Relaxed structures: R3c ZnSnO3(11-20) on Pnma GdGaO3(001)

1 cell of ZnSnO3(11-20) on 1 of GdGaO3(001), with [1-10-1] along [100]; the film is strained by +3.1% and −4.5% in the plane and +0.4% along its normal. The learned potential PET-MAD placed the film on the substrate, for up to three pairs of terminations. DFT then relaxed up to 6 Å on each side of the interface, with the rest of the substrate held and the rest of the film rigid, and the same atoms of each slab alone.

The interface (14 Ga, 14 Gd, 84 O, 14 Sn and 14 Zn atoms), relaxed in r2SCAN+rVV10:
140
Lattice="5.5285 0 0 0 7.5784 0 0 0 50.4" pbc="T T F"
O 1.831 0.176 7.121
O 1.833 3.613 7.117
O 0.12 5.685 7.536
Gd 2.924 1.897 7.891
Gd 2.43 5.685 7.926
Ga 0.165 3.82 8.022
Ga 0.165 7.55 8.025
O 5.217 1.896 8.205
O 3.902 4.176 8.972
O 3.904 7.19 8.972
O 1.075 4.144 9.682
O 1.078 7.218 9.68
O 2.538 1.894 10.034
Gd 5.154 5.683 10.459
Ga 2.778 3.797 10.581
Ga 2.779 7.571 10.58
Gd 0.343 1.895 10.691
O 2.974 5.684 11.142
O 4.409 0.439 11.636
O 4.408 3.35 11.637
O 1.659 0.392 12.172
O 1.659 3.397 12.172
O 0.166 5.684 12.692
Gd 3.112 1.895 13.131
Ga 0 0 13.219
Ga 0 3.789 13.219
Gd 2.416 5.684 13.308
O 5.362 1.895 13.747
O 3.869 4.181 14.267
O 3.869 7.186 14.267
O 1.105 4.181 14.814
O 1.105 7.186 14.814
O 2.598 1.895 15.334
Gd 5.181 5.684 15.774
Ga 2.764 0 15.862
Ga 2.764 3.789 15.862
Gd 0.348 1.895 15.95
O 2.93 5.684 16.389
O 4.423 0.392 16.909
O 4.423 3.397 16.909
O 1.659 0.392 17.457
O 1.659 3.397 17.457
O 0.166 5.684 17.977
Gd 3.112 1.895 18.416
Ga 0 0 18.505
Ga 0 3.789 18.505
Gd 2.416 5.684 18.593
O 5.362 1.895 19.032
O 3.866 4.167 19.542
O 3.868 7.203 19.549
O 1.105 4.173 20.087
O 1.102 7.197 20.091
O 2.601 1.893 20.644
Gd 5.18 5.682 21.043
Ga 2.756 0.001 21.138
Ga 2.757 3.787 21.131
Gd 0.341 1.883 21.245
O 2.915 5.684 21.606
O 4.415 0.382 22.218
O 4.42 3.393 22.19
O 1.633 0.374 22.748
O 1.633 3.418 22.737
O 0.134 5.68 23.223
Gd 3.128 1.902 23.616
Ga 5.52 3.821 23.827
Gd 2.408 5.701 23.797
Ga 5.49 7.549 23.869
O 5.362 1.899 24.39
O 3.83 4.177 24.753
O 3.783 7.274 24.832
O 1.125 4.273 25.41
O 1.069 6.968 25.352
O 2.476 1.949 25.777
Zn 0.305 2.071 26.277
Zn 5.524 5.591 26.365
Sn 2.662 0.047 26.525
Sn 2.866 3.798 26.518
O 3.088 5.735 27.174
O 4.704 3.339 27.307
O 1.081 0.824 27.622
O 3.804 0.682 28.079
O 1.901 3.496 28.287
O 0.227 5.761 28.294
Sn 5.447 0.059 29.102
Zn 2.413 1.725 29.092
Sn 5.501 3.837 29.111
Zn 2.449 5.541 29.108
O 0.157 1.981 29.895
O 1.82 7.216 29.967
O 3.868 4.559 30.133
O 1.086 4.554 30.711
O 4.602 7.246 30.897
O 2.935 1.968 30.97
Sn 2.703 0.045 31.745
Sn 2.702 3.833 31.741
Zn 5.165 5.517 31.721
Zn 5.168 1.729 31.765
O 2.934 5.756 32.515
O 4.601 3.457 32.589
O 1.084 0.769 32.789
O 3.848 0.769 33.342
O 1.838 3.457 33.541
O 0.171 5.757 33.614
Sn 5.466 0.044 34.385
Zn 2.401 1.728 34.365
Sn 5.468 3.835 34.389
Zn 2.404 5.518 34.409
O 0.17 1.967 35.159
O 1.837 7.246 35.233
O 3.848 4.558 35.433
O 1.084 4.558 35.986
O 4.602 7.246 36.185
O 2.935 1.968 36.258
Sn 2.703 0.045 37.033
Sn 2.702 3.833 37.029
Zn 5.165 5.517 37.009
Zn 5.168 1.729 37.053
O 2.934 5.756 37.803
O 4.601 3.457 37.877
O 1.084 0.769 38.077
O 3.846 0.766 38.637
O 1.836 3.453 38.835
O 0.19 5.763 38.908
Sn 5.435 0.051 39.716
Zn 2.386 1.71 39.654
Sn 5.486 3.826 39.675
Zn 2.371 5.537 39.651
O 1.832 7.252 40.443
O 0.156 1.97 40.472
O 3.844 4.586 40.582
O 1.107 4.558 41.35
O 2.861 1.947 41.574
O 4.574 7.236 41.556
Sn 2.87 3.856 42.215
Sn 2.611 7.536 42.282
Zn 5.118 5.468 42.368
Zn 0.005 1.878 42.497
O 4.669 3.521 43.059
O 3.062 5.708 43.08
O 1.107 0.597 43.342

The strained slab of R3c ZnSnO3(11-20) alone (42 O, 14 Sn and 14 Zn atoms), relaxed in r2SCAN+rVV10:
70
Lattice="5.5285 0 0 0 7.5784 0 0 0 32" pbc="T T F"
O 0.924 3.657 7.123
O 3.435 1.862 7.237
O 4.646 6.815 7.168
Zn 5.419 2.037 7.814
Zn 0.077 5.346 7.884
Sn 3.03 7.558 8.012
Sn 2.647 3.58 8.082
O 2.423 5.646 8.49
O 1.168 0.791 8.823
O 4.512 3.551 8.902
O 3.816 0.635 9.737
O 1.828 3.421 9.914
O 0.137 5.733 9.905
Sn 5.507 0.034 10.604
Zn 2.399 1.679 10.649
Zn 2.352 5.494 10.571
Sn 5.428 3.837 10.697
O 0.159 1.948 11.393
O 1.84 7.232 11.457
O 3.788 4.574 11.665
O 1.049 4.533 12.277
O 4.603 7.249 12.434
O 2.936 1.97 12.507
Sn 2.704 0.048 13.282
Zn 5.169 1.732 13.302
Sn 2.703 3.835 13.278
Zn 5.166 5.52 13.258
O 4.602 3.459 14.125
O 2.935 5.759 14.052
O 1.085 0.771 14.326
O 3.849 0.771 14.879
O 1.838 3.459 15.078
O 0.172 5.76 15.15
Sn 5.467 0.046 15.922
Zn 2.402 1.731 15.902
Sn 5.468 3.837 15.926
Zn 2.405 5.521 15.946
O 0.171 1.97 16.696
O 1.838 7.249 16.769
O 3.849 4.56 16.97
O 1.085 4.56 17.523
O 4.603 7.249 17.721
O 2.936 1.97 17.794
Zn 5.166 5.52 18.546
Sn 2.704 0.048 18.57
Zn 5.169 1.732 18.59
Sn 2.703 3.835 18.566
O 2.935 5.759 19.34
O 4.602 3.459 19.413
O 1.085 0.771 19.614
O 3.847 0.768 20.173
O 1.837 3.455 20.371
O 0.191 5.765 20.444
Zn 2.387 1.712 21.191
Sn 5.487 3.828 21.211
Zn 2.372 5.539 21.187
Sn 5.436 0.053 21.253
O 0.157 1.972 22.009
O 1.833 7.255 21.98
O 3.845 4.588 22.119
O 1.108 4.56 22.886
O 2.862 1.95 23.111
O 4.575 7.239 23.092
Sn 2.871 3.859 23.751
Sn 2.612 7.539 23.819
Zn 5.119 5.471 23.905
Zn 0.005 1.881 24.033
O 4.67 3.523 24.596
O 3.062 5.711 24.617
O 1.108 0.599 24.878
